Relaxed surfaces of AlScO3 (C2/m)

Miller indices refer to the conventional cell with roughly a = 12.5 Å, b = 3.1 Å, c = 5.8 Å, beta = 102.6°. A slab's termination, or an adsorbate's site, needn't be the most stable one. Unless it was free, the lattice is the bulk crystal's, which may come from another functional.

A (100) slab with F added as an adsorbate (8 Al, 1 F, 24 O and 8 Sc atoms, net moment 1 μB), relaxed in r2SCAN with the first 26 atoms held:
41
Lattice="-6.2268 0 0 -3.1134 -5.8414 0 0 0 25.2935" pbc="T T F"
O -6.227 -5.372 6.296
O -3.113 -5.372 6.296
O -6.227 -2.659 6.33
O -3.113 -2.659 6.33
Sc -7.784 -4.021 6.549
Sc -4.67 -4.021 6.549
Al -6.227 -1.087 7.137
Al -3.113 -1.087 7.137
O -4.67 -1.064 8.063
O -1.557 -1.064 8.063
O -7.784 -4.045 8.589
O -4.67 -4.045 8.589
Al -6.227 -3.994 9.479
Al -3.113 -3.994 9.479
Sc -4.67 -1.119 10.17
Sc -1.557 -1.119 10.17
O -6.227 -2.428 10.251
O -3.113 -2.428 10.251
O -6.227 -5.486 10.43
O -3.113 -5.486 10.43
O -4.67 -0.94 12.363
O -1.557 -0.94 12.363
O -7.784 -3.999 12.542
O -4.67 -3.999 12.542
Sc -6.227 -5.307 12.623
Sc -3.113 -5.307 12.623
Al -4.671 -2.436 13.348
Al -1.556 -2.428 13.362
O -6.219 -2.377 14.269
O -3.122 -2.376 14.268
O -6.222 -5.396 14.692
O -3.118 -5.396 14.692
Al -7.783 -5.493 15.53
Al -4.67 -5.293 15.613
O -7.789 -3.801 16.082
Sc -6.249 -2.37 16.401
Sc -3.091 -2.367 16.394
O -1.558 -0.996 16.412
O -4.669 -3.75 16.463
O -4.67 -1.051 16.556
F -7.748 -2.977 17.967

A (100) slab (8 Al, 24 O and 8 Sc atoms), relaxed in r2SCAN with the first 26 atoms held:
40
Lattice="-6.2268 0 0 -3.1134 -5.8414 0 0 0 25.2935" pbc="T T F"
O -6.227 -5.372 6.296
O -3.113 -5.372 6.296
O -6.227 -2.659 6.33
O -3.113 -2.659 6.33
Sc -7.784 -4.021 6.549
Sc -4.67 -4.021 6.549
Al -6.227 -1.087 7.137
Al -3.113 -1.087 7.137
O -4.67 -1.064 8.063
O -1.557 -1.064 8.063
O -7.784 -4.045 8.589
O -4.67 -4.045 8.589
Al -6.227 -3.994 9.479
Al -3.113 -3.994 9.479
Sc -4.67 -1.119 10.17
Sc -1.557 -1.119 10.17
O -6.227 -2.428 10.251
O -3.113 -2.428 10.251
O -6.227 -5.486 10.43
O -3.113 -5.486 10.43
O -4.67 -0.94 12.363
O -1.557 -0.94 12.363
O -7.784 -3.999 12.542
O -4.67 -3.999 12.542
Sc -6.227 -5.307 12.623
Sc -3.113 -5.307 12.623
Al -4.67 -2.432 13.314
Al -1.556 -2.432 13.315
O -6.226 -2.383 14.205
O -3.113 -2.383 14.204
O -6.227 -5.363 14.731
O -3.113 -5.363 14.731
Al -7.783 -5.342 15.657
Al -4.67 -5.342 15.657
Sc -6.226 -2.408 16.246
Sc -3.113 -2.408 16.245
O -7.784 -3.769 16.463
O -4.67 -3.769 16.464
O -4.67 -1.057 16.499
O -1.556 -1.057 16.498

A (100) slab with F added as an adsorbate (8 Al, 1 F, 24 O and 8 Sc atoms, net moment 1 μB), relaxed in HSE06+D4 with the first 26 atoms held:
41
Lattice="-6.2268 0 0 -3.1134 -5.8414 0 0 0 25.2935" pbc="T T F"
O -6.227 -5.372 6.296
O -3.113 -5.372 6.296
O -6.227 -2.659 6.33
O -3.113 -2.659 6.33
Sc -7.784 -4.021 6.549
Sc -4.67 -4.021 6.549
Al -6.227 -1.087 7.137
Al -3.113 -1.087 7.137
O -4.67 -1.064 8.063
O -1.557 -1.064 8.063
O -7.784 -4.045 8.589
O -4.67 -4.045 8.589
Al -6.227 -3.994 9.479
Al -3.113 -3.994 9.479
Sc -4.67 -1.119 10.17
Sc -1.557 -1.119 10.17
O -6.227 -2.428 10.251
O -3.113 -2.428 10.251
O -6.227 -5.486 10.43
O -3.113 -5.486 10.43
O -4.67 -0.94 12.363
O -1.557 -0.94 12.363
O -7.784 -3.999 12.542
O -4.67 -3.999 12.542
Sc -6.227 -5.307 12.623
Sc -3.113 -5.307 12.623
Al -4.715 -2.43 13.301
Al -1.512 -2.43 13.301
O -6.227 -2.429 14.174
O -3.113 -2.33 14.187
O -6.226 -5.583 14.655
O -3.113 -5.446 14.652
Al -7.806 -5.464 15.631
Al -4.647 -5.464 15.631
Sc -6.227 -2.501 16.248
O -7.76 -3.868 16.311
O -4.694 -3.868 16.311
O -4.69 -1.16 16.436
O -1.536 -1.16 16.436
Sc -3.113 -2.517 16.805
F -3.114 -2.65 18.63
